Relaxed crystal structures

Cs2TlScF6 (Fm-3m), relaxed in r2SCAN0:
{"group": "Fm-3m", "cell": {"a": 9.35}, "sites": [["Cs", "8c", 0.25, 0.25, 0.25], ["Tl", "4a", 0, 0, 0], ["Sc", "4b", 0.5, 0.5, 0.5], ["F", "24e", 0.2852, 0, 0]]}

Rb2NaScF6 (Fm-3m), relaxed in r2SCAN0:
{"group": "Fm-3m", "cell": {"a": 8.535}, "sites": [["Rb", "8c", 0.25, 0.25, 0.25], ["Na", "4a", 0, 0, 0], ["Sc", "4b", 0.5, 0.5, 0.5], ["F", "24e", 0.2649, 0, 0]]}

Cs2KScF6 (Fm-3m), relaxed in r2SCAN0:
{"group": "Fm-3m", "cell": {"a": 9.146}, "sites": [["Cs", "8c", 0.25, 0.25, 0.25], ["K", "4a", 0, 0, 0], ["Sc", "4b", 0.5, 0.5, 0.5], ["F", "24e", 0.2801, 0, 0]]}

Rb2LiScF6 (Fm-3m), relaxed in r2SCAN0:
{"group": "Fm-3m", "cell": {"a": 8.271}, "sites": [["Rb", "8c", 0.25, 0.25, 0.25], ["Li", "4a", 0, 0, 0], ["Sc", "4b", 0.5, 0.5, 0.5], ["F", "24e", 0.2564, 0, 0]]}

K2LiScF6 (Fm-3m), relaxed in r2SCAN0:
{"group": "Fm-3m", "cell": {"a": 8.079}, "sites": [["K", "8c", 0.25, 0.25, 0.25], ["Li", "4a", 0, 0, 0], ["Sc", "4b", 0.5, 0.5, 0.5], ["F", "24e", 0.2524, 0, 0]]}

K2NaScF6 (Fm-3m), relaxed in r2SCAN0:
{"group": "Fm-3m", "cell": {"a": 8.402}, "sites": [["K", "8c", 0.25, 0.25, 0.25], ["Na", "4a", 0, 0, 0], ["Sc", "4b", 0.5, 0.5, 0.5], ["F", "24e", 0.2624, 0, 0]]}

K2LiScF6 (P-3m1), relaxed in r2SCAN0:
{"group": "P-3m1", "cell": {"a": 5.737, "c": 5.157}, "sites": [["K", "2d", "1/3", "2/3", 0.6564], ["Li", "1b", 0, 0, 0.5], ["Sc", "1a", 0, 0, 0], ["F", "6i", 0.153, 0.847, 0.2525]]}

K2LiScF6 (P4/mmm), relaxed in r2SCAN0:
{"group": "P4/mmm", "cell": {"a": 5.741, "c": 4.088}, "sites": [["K", "2e", 0, 0.5, 0.5], ["Sc", "1a", 0, 0, 0], ["Li", "1c", 0.5, 0.5, 0], ["F", "4j", 0.2421, 0.2421, 0], ["F", "1b", 0, 0, 0.5], ["F", "1d", 0.5, 0.5, 0.5]]}
